Relaxed surfaces of V5MnCl12 (C2/m)

Miller indices refer to the conventional cell with roughly a = 6.2 Å, b = 10.8 Å, c = 11.8 Å, beta = 100.2°. A slab's termination, or an adsorbate's site, needn't be the most stable one. Unless it was free, the lattice is the bulk crystal's, which may come from another functional.

A (001) slab (24 Cl, 2 Mn and 10 V atoms), relaxed in r2SCAN+rVV10+U with the first 12 atoms held:
36
Lattice="6.1804 0 0 0 10.9124 0 0 0 23.1543" pbc="T T F"
Cl 2.079 0 10.044
Cl 5.169 1.819 10.044
Cl 2.079 3.637 10.046
Cl 5.169 5.456 10.044
Cl 2.079 7.275 10.044
Cl 5.169 9.094 10.046
Cl 4.156 0.025 13.072
Cl 1.066 1.794 13.072
Cl 4.207 3.637 13.082
Cl 1.066 5.481 13.072
Cl 4.156 7.25 13.072
Cl 1.116 9.094 13.082
Cl 4.102 0 7.278
Cl 1.012 1.819 7.276
Cl 4.102 3.637 7.276
Cl 1.012 5.456 7.278
Cl 4.102 7.275 7.276
Cl 1.012 9.094 7.276
V 0 0 8.662
V 3.09 1.819 8.662
V 0 3.637 8.662
V 3.09 5.456 8.662
V 0 7.275 8.662
V 3.09 9.093 8.662
V 2.096 0.009 14.474
V 5.186 1.81 14.474
Mn 2.096 3.637 14.476
V 5.186 5.465 14.474
V 2.096 7.266 14.474
Mn 5.187 9.094 14.476
Cl 0.037 0.025 15.88
Cl 3.127 1.793 15.88
Cl 6.166 3.637 15.869
Cl 3.127 5.482 15.88
Cl 0.037 7.249 15.88
Cl 3.076 9.094 15.869

A (13-5) slab (72 Cl, 6 Mn and 30 V atoms), relaxed in r2SCAN+rVV10+U:
108
Lattice="10.9124 0 0 -3.6375 18.4641 0 0 0 25.161" pbc="T T F"
Cl 1.871 7.216 6.096
Cl 5.601 7.219 6.097
Cl 9.192 7.166 6.153
Cl 0.102 14.43 7.329
Cl 3.739 14.429 7.33
Cl 7.377 14.428 7.33
Mn 3.736 6.745 7.541
V 0.103 6.836 7.71
V 7.369 6.837 7.71
Cl 3.735 4.287 7.888
Cl 0.121 4.383 7.863
Cl 7.349 4.384 7.863
V -1.718 16.087 7.896
V 1.921 16.087 7.896
V 5.558 16.085 7.896
Cl 0.102 17.682 7.993
Cl 3.74 17.682 7.984
Cl 7.376 17.682 7.983
Cl -1.717 12.005 9.239
Cl 1.921 12.006 9.239
Cl 5.558 12.006 9.24
Cl 1.939 6.929 9.413
Cl 5.534 6.93 9.413
Cl 9.193 6.965 9.439
V 1.912 4.439 9.605
V 5.558 4.439 9.605
Mn 9.191 4.433 9.614
V 0.102 13.661 9.706
V 3.74 13.661 9.708
V 7.376 13.661 9.708
Cl 1.886 1.952 9.837
Cl 5.585 1.952 9.837
Cl 9.192 1.921 9.883
Cl -1.717 15.293 10.205
Cl 1.92 15.293 10.205
Cl 5.558 15.295 10.207
Cl 0.103 9.616 11.159
Cl 3.739 9.616 11.16
Cl 7.376 9.615 11.158
Cl 0.13 4.515 11.347
Cl 3.736 4.535 11.306
Cl 7.341 4.515 11.347
V 0.107 2.029 11.583
Mn 3.735 2.009 11.567
V 7.364 2.029 11.583
V -1.717 11.262 11.622
V 1.922 11.263 11.623
V 5.558 11.262 11.623
Cl -3.519 18.012 11.838
Cl 3.716 18.011 11.838
Cl 0.098 17.965 11.874
Cl 0.102 12.905 12.076
Cl 3.74 12.905 12.078
Cl 7.377 12.904 12.078
Cl 1.921 7.217 13.08
Cl 5.558 7.216 13.08
Cl 9.196 7.216 13.082
Cl 1.897 2.107 13.322
Cl 5.574 2.107 13.322
Cl 9.192 2.154 13.287
V 0.103 8.858 13.537
V 3.741 8.859 13.536
V 7.376 8.857 13.536
V -1.73 18.09 13.578
V 1.926 18.09 13.577
Mn 5.554 18.109 13.593
Cl -1.753 15.603 13.812
Cl 1.949 15.604 13.812
Cl 5.555 15.583 13.854
Cl -1.718 10.504 13.999
Cl 1.922 10.506 14.001
Cl 5.559 10.504 14
Cl 3.74 4.825 14.949
Cl 0.102 4.827 14.951
Cl 7.377 4.827 14.951
Cl -3.509 18.165 15.323
Cl 0.099 18.196 15.278
Cl 3.705 18.166 15.323
V 1.921 6.459 15.45
V 5.558 6.459 15.45
V 9.196 6.459 15.452
Mn 0.098 15.685 15.546
V 3.732 15.679 15.554
V 7.377 15.678 15.554
Cl 0.1 13.154 15.717
Cl 3.758 13.189 15.742
Cl 7.354 13.187 15.744
Cl 0.102 8.114 15.92
Cl 3.739 8.113 15.919
Cl 7.377 8.114 15.919
Cl 1.921 2.436 17.171
Cl 5.557 2.436 17.171
Cl 9.196 2.435 17.161
V 0.102 4.031 17.259
V 3.739 4.032 17.259
V 7.376 4.031 17.259
Cl -1.744 15.733 17.296
Cl 1.94 15.731 17.297
Cl 5.554 15.827 17.272
V -1.723 13.279 17.447
V 1.925 13.277 17.445
Mn 5.557 13.368 17.614
Cl 1.92 5.689 17.827
Cl 5.558 5.688 17.827
Cl 9.196 5.687 17.828
Cl 0.101 12.948 19.003
Cl 3.693 12.885 19.057
Cl 7.421 12.897 19.06

A (023) slab (96 Cl, 8 Mn and 40 V atoms), relaxed in r2SCAN+rVV10+U with the first 72 atoms held:
144
Lattice="12.541 0 0 -0.741 19.8317 0 0 0 29.9462" pbc="T T F"
Cl 1.34 19.035 12.005
Cl 7.61 19.035 12.005
V 3.165 1.452 12.085
V 9.436 1.452 12.085
Cl 4.249 3.701 12.162
Cl 10.52 3.701 12.162
Cl 2.249 8.379 12.518
Cl 8.519 8.379 12.518
V 1.219 10.646 12.607
V 7.49 10.646 12.607
Cl 0.219 12.925 12.688
Cl 6.489 12.925 12.688
V 0 0 13.135
V 6.271 0 13.135
Cl 4.445 17.583 13.057
Cl 10.716 17.583 13.057
Cl 1.084 2.249 13.213
Cl 7.355 2.249 13.213
Cl 5.311 6.906 13.582
Cl 11.581 6.906 13.582
V 4.31 9.186 13.663
V 10.581 9.186 13.663
Cl 3.281 11.453 13.752
Cl 9.551 11.453 13.752
Cl 1.28 16.131 14.107
Cl 7.551 16.131 14.107
V 2.364 18.379 14.185
V 8.635 18.379 14.185
Cl 4.19 0.797 14.265
Cl 10.46 0.797 14.265
Cl 2.192 5.434 14.659
Cl 8.463 5.434 14.659
Mn 1.152 7.737 14.711
Mn 7.423 7.737 14.711
Cl 0.112 10.04 14.762
Cl 6.383 10.04 14.762
Cl 4.386 14.677 15.156
Cl 10.656 14.677 15.156
V 5.47 16.926 15.236
V 11.74 16.926 15.236
Cl 0.283 19.175 15.314
Cl 6.554 19.175 15.314
Cl 5.295 4.021 15.669
Cl 11.565 4.021 15.669
V 4.265 6.288 15.758
V 10.536 6.288 15.758
Cl 3.264 8.568 15.839
Cl 9.535 8.568 15.839
Cl 1.221 13.225 16.208
Cl 7.491 13.225 16.208
V 2.305 15.474 16.286
V 8.575 15.474 16.286
Cl 3.389 17.722 16.364
Cl 9.659 17.722 16.364
Cl 2.086 2.549 16.733
Cl 8.357 2.549 16.733
V 1.085 4.828 16.814
V 7.356 4.828 16.814
Cl 0.056 7.095 16.904
Cl 6.326 7.095 16.904
Cl 4.326 11.773 17.259
Cl 10.597 11.773 17.259
V 5.41 14.022 17.336
V 11.681 14.022 17.336
Cl 0.224 16.271 17.417
Cl 6.494 16.271 17.417
Cl 5.238 1.076 17.81
Cl 11.509 1.076 17.81
Mn 4.198 3.379 17.862
Mn 10.469 3.379 17.862
Cl 3.158 5.682 17.913
Cl 9.429 5.682 17.913
Cl 5.538 16.169 7.562
Cl 8.646 14.097 8.355
Cl 2.428 14.34 8.397
Mn 7.605 16.29 8.671
Cl 5.202 3.523 8.846
Cl 11.472 3.527 8.844
Cl 9.665 17.29 9.144
Cl 11.723 12.824 9.349
Cl 5.492 12.758 9.354
V 4.473 14.986 9.466
V 10.665 15.063 9.56
Cl 2.09 1.966 9.868
Cl 8.36 1.962 9.865
V 3.217 4.089 10.045
V 9.489 4.086 10.045
Cl 2.246 11.335 10.43
Cl 8.551 11.265 10.434
V 7.53 13.525 10.538
V 1.257 13.684 10.467
Cl 0.147 15.876 10.543
Cl 6.48 15.787 10.777
Cl 1.229 5.088 10.936
Cl 7.5 5.085 10.935
Cl 5.233 0.635 10.959
Cl 11.502 0.644 10.963
V 0.043 2.914 10.977
V 6.314 2.913 10.978
Cl 5.408 9.812 11.502
Cl 11.686 9.79 11.498
Mn 4.341 12.127 11.555
Mn 10.682 12.109 11.564
Cl 9.569 14.405 11.645
Cl 3.35 14.454 11.621
Cl 1.153 10.337 18.333
Cl 7.424 10.335 18.332
V 2.246 12.576 18.391
V 8.516 12.577 18.391
Cl 3.33 14.833 18.472
Cl 9.603 14.826 18.467
Cl 1.355 19.536 18.651
V 1.033 1.958 18.887
Cl 7.673 19.456 18.914
V 7.323 1.83 18.966
Cl 0.032 4.223 18.994
Cl 6.311 4.165 18.988
Cl 4.224 8.902 19.258
Cl 10.495 8.904 19.258
V 5.351 11.141 19.436
V 11.62 11.143 19.437
Cl 0.165 13.392 19.521
Cl 6.434 13.388 19.519
V 10.432 0.438 19.903
V 4.106 0.523 19.957
Cl 3.065 2.741 20.071
Cl 9.396 2.691 20.086
Cl 10.704 18.043 20.304
Cl 1 7.479 20.515
Cl 7.277 7.479 20.51
V 2.197 9.648 20.527
V 8.467 9.649 20.527
Cl 3.278 11.929 20.565
Cl 9.548 11.929 20.566
Mn 0.231 19.039 20.76
Cl 6.139 1.186 21.039
Cl 12.471 1.402 21.081
V 5.272 8.462 21.368
V 11.538 8.471 21.37
Cl 0.141 10.576 21.645
Cl 6.409 10.572 21.644
Cl 2.301 19.17 21.863
Cl 3.316 8.983 22.627
Cl 9.583 8.988 22.63

A (10-2) slab (120 Cl, 10 Mn and 50 V atoms), relaxed in r2SCAN+rVV10+U:
180
Lattice="18.8189 0 0 6.7914 17.8379 0 0 0 27.3153" pbc="T T F"
Cl 9.744 2.392 7.401
Cl 7.742 5.366 7.403
Cl 5.735 8.337 7.401
Cl 22.549 11.311 7.401
Cl 20.547 14.285 7.403
Cl 18.541 17.255 7.401
Cl 1.718 3.317 8.846
Cl 15.739 4.338 8.816
Cl 14.523 12.236 8.846
Cl 9.725 13.257 8.816
Cl 3.77 0.258 8.855
Cl 17.78 1.366 8.871
Cl 18.519 6.226 8.91
Cl 13.742 7.341 8.859
Cl 16.576 9.177 8.855
Cl 11.766 10.285 8.871
Cl 12.506 15.145 8.91
Cl 7.728 16.26 8.859
V 10.643 0.836 9.016
V 8.643 3.812 9.019
V 6.639 6.785 9.018
V 4.629 9.755 9.016
V 21.448 12.731 9.019
V 19.444 15.704 9.018
V 18.188 3.843 9.085
V 16.181 6.802 9.093
V 12.174 12.762 9.085
V 10.167 15.721 9.093
Mn 1.512 0.962 9.212
Mn 14.317 9.881 9.212
Cl 6.709 2.412 9.599
Cl 4.705 5.384 9.599
Cl 21.515 8.354 9.598
Cl 19.514 11.331 9.599
Cl 17.511 14.303 9.599
Cl 15.501 17.273 9.598
Cl 9.948 2.516 10.743
Cl 7.947 5.493 10.747
Cl 5.938 8.464 10.743
Cl 22.754 11.435 10.743
Cl 20.752 14.412 10.747
Cl 18.743 17.383 10.743
Cl 10.989 7.562 11.134
Cl 23.794 16.481 11.134
Cl 14.991 1.576 11.169
Cl 12.954 4.603 11.176
Cl 8.978 10.495 11.169
Cl 6.94 13.522 11.176
V 7.971 1.095 11.308
V 17.44 1.091 11.336
V 5.968 4.071 11.308
Mn 15.431 4.072 11.326
V 3.96 7.044 11.308
V 13.427 7.058 11.319
V 11.426 10.01 11.336
V 20.776 10.014 11.308
Mn 9.418 12.991 11.326
V 18.774 12.99 11.308
V 7.413 15.977 11.319
V 16.765 15.963 11.308
Cl 17.896 3.538 11.502
Cl 15.861 6.56 11.512
Cl 11.882 12.457 11.502
Cl 9.847 15.479 11.512
Cl 1.045 0.581 11.613
Cl 13.85 9.5 11.613
Cl 3.999 2.67 11.945
Cl 20.814 5.643 11.946
Cl 18.81 8.616 11.947
Cl 16.804 11.589 11.945
Cl 14.8 14.562 11.946
Cl 12.796 17.535 11.947
Cl 7.242 2.763 13.015
Cl 5.236 5.739 13.015
Cl 22.053 8.712 13.019
Cl 20.047 11.682 13.015
Cl 18.041 14.658 13.015
Cl 16.039 17.631 13.019
Cl 12.261 1.89 13.488
Cl 10.252 4.829 13.515
Cl 8.217 7.85 13.529
Cl 6.248 10.809 13.488
Cl 23.057 13.748 13.515
Cl 21.022 16.769 13.529
V 5.282 1.366 13.658
V 14.69 1.374 13.654
V 3.274 4.344 13.658
V 12.686 4.336 13.661
Mn 10.681 7.314 13.658
V 20.09 7.314 13.658
V 8.676 10.293 13.654
V 18.087 10.285 13.658
V 6.672 13.254 13.661
V 16.08 13.263 13.658
V 14.077 16.233 13.658
Mn 23.486 16.233 13.658
Cl 17.123 0.881 13.8
Cl 15.114 3.82 13.827
Cl 13.145 6.779 13.786
Cl 11.11 9.799 13.8
Cl 9.1 12.739 13.827
Cl 7.131 15.698 13.786
Cl 1.314 2.947 14.3
Cl 18.128 5.917 14.296
Cl 16.126 8.89 14.301
Cl 14.12 11.866 14.3
Cl 12.114 14.835 14.296
Cl 10.112 17.809 14.301
Cl 6.562 0.067 15.369
Cl 4.557 3.04 15.37
Cl 2.552 6.013 15.369
Cl 19.367 8.985 15.369
Cl 17.363 11.959 15.37
Cl 15.357 14.932 15.369
Cl 7.512 5.129 15.702
Cl 20.317 14.048 15.702
Cl 9.479 2.172 15.813
Cl 5.501 8.069 15.803
Cl 22.285 11.091 15.813
Cl 18.306 16.988 15.803
V 2.588 1.639 16.007
Mn 11.944 1.638 15.99
V 9.936 4.619 15.979
V 19.404 4.615 16.007
V 7.935 7.571 15.996
V 17.402 7.585 16.007
Mn 5.931 10.557 15.99
V 15.393 10.558 16.007
V 13.391 13.534 16.007
V 22.741 13.538 15.979
V 11.388 16.504 16.007
V 20.74 16.49 15.996
Cl 14.422 1.107 16.139
Cl 12.384 4.134 16.146
Cl 8.408 10.026 16.139
Cl 6.371 13.053 16.146
Cl 10.373 7.067 16.181
Cl 23.178 15.985 16.181
Cl 0.61 0.217 16.569
Cl 17.427 3.194 16.572
Cl 15.424 6.165 16.572
Cl 13.415 9.136 16.569
Cl 11.413 12.113 16.572
Cl 9.41 15.084 16.572
Cl 3.851 0.326 17.716
Cl 1.848 3.298 17.716
Cl 18.666 6.274 17.717
Cl 16.656 9.245 17.716
Cl 14.653 12.217 17.716
Cl 12.652 15.193 17.717
Mn 7.045 4.748 18.103
Mn 19.85 13.667 18.103
V 9.188 1.867 18.231
V 5.181 7.827 18.222
V 21.993 10.786 18.231
V 17.986 16.745 18.222
V 18.733 1.898 18.297
V 16.732 4.874 18.299
V 14.723 7.843 18.297
V 12.719 10.817 18.297
V 10.719 13.793 18.299
V 8.709 16.762 18.297
Cl 9.596 4.344 18.444
Cl 21.661 8.402 18.405
Cl 22.401 13.263 18.444
Cl 15.648 17.321 18.405
Cl 11.637 1.372 18.499
Cl 6.839 2.393 18.469
Cl 4.786 5.452 18.461
Cl 7.62 7.288 18.456
Cl 5.623 10.291 18.499
Cl 19.644 11.312 18.469
Cl 17.591 14.371 18.461
Cl 20.425 16.207 18.456
Cl 0.815 0.344 19.912
Cl 17.632 3.318 19.914
Cl 15.626 6.292 19.914
Cl 13.62 9.263 19.912
Cl 11.618 12.237 19.914
Cl 9.613 15.211 19.914
